Relaxed point defects in ScAl3N4 (Cm)

Each is one defect in a periodic cell, named by the atoms that it adds and removes. Nearby atoms may have rearranged, and its site needn't be the most stable one. Unless it was free, the lattice is the bulk crystal's, which may come from another functional.

One interstitial Na atom (Al24N32NaSc8), relaxed in r2SCAN with the lattice free:
65
Lattice="2.7262 -6.4389 -4.9519 -2.7262 -6.4389 4.9519 -17.0431 0 9.9551" pbc="T T T"
Na 1.022 -6.44 -3.823
N -1.832 -6.44 -0.98
Al -2.744 -8.047 -0.482
Al -2.744 -4.833 -0.482
N -5.736 -6.44 1.252
N -3.119 -11.256 1.486
N -3.1 -8.054 1.463
N -3.1 -4.827 1.463
N -3.119 -1.624 1.486
Al -4.052 -9.659 2.064
Al -4.037 -6.44 2.068
Al -4.052 -3.221 2.064
Al -1.364 -8.042 2.388
Al -7.184 -6.44 2.425
Al -1.364 -4.839 2.388
N -7.079 -8.052 3.436
N -7.079 -4.828 3.436
N -7.102 -11.276 3.467
N -7.102 -1.605 3.467
N -4.547 -9.682 3.924
N -4.477 -6.44 3.928
N -4.547 -3.198 3.924
N -10.271 -8.055 3.971
N -10.271 -4.825 3.971
Al -5.456 -8.092 4.379
Al -5.456 -4.788 4.379
Al -11.153 -6.44 4.461
Sc -14.003 -6.44 4.944
Sc -8.515 -11.27 4.984
Sc -8.458 -8.049 4.988
Sc -8.458 -4.831 4.988
Sc -8.515 -1.61 4.984
N -8.475 -9.661 6.201
N -8.509 -6.44 6.216
N -8.475 -3.219 6.201
N -14.303 -8.021 6.287
N -14.303 -4.859 6.287
N -11.675 -6.44 6.404
N -11.627 -9.641 6.459
N -11.627 -3.239 6.459
Al -12.554 -11.258 7.048
Al -12.554 -1.622 7.048
Al -12.588 -8.055 7.069
Al -6.86 -6.44 7.078
Al -12.588 -4.825 7.069
Al -9.912 -9.644 7.39
Al -9.948 -6.44 7.391
Al -9.912 -3.237 7.39
Al -15.635 -8.188 7.594
Al -15.635 -4.693 7.594
N -15.577 -9.762 8.522
N -15.607 -6.44 8.465
N -15.577 -3.118 8.522
N -13.085 -8.059 8.938
N -13.085 -4.821 8.938
Al -13.942 -9.703 9.494
Al -13.977 -6.44 9.471
Al -13.942 -3.177 9.494
Sc -17.055 -9.71 9.986
Sc -17.032 -6.44 9.97
Sc -17.055 -3.17 9.986
N -16.967 -8.076 11.166
N -16.967 -4.804 11.166
N -14.357 -6.44 11.397
N -18.19 -6.44 13.304
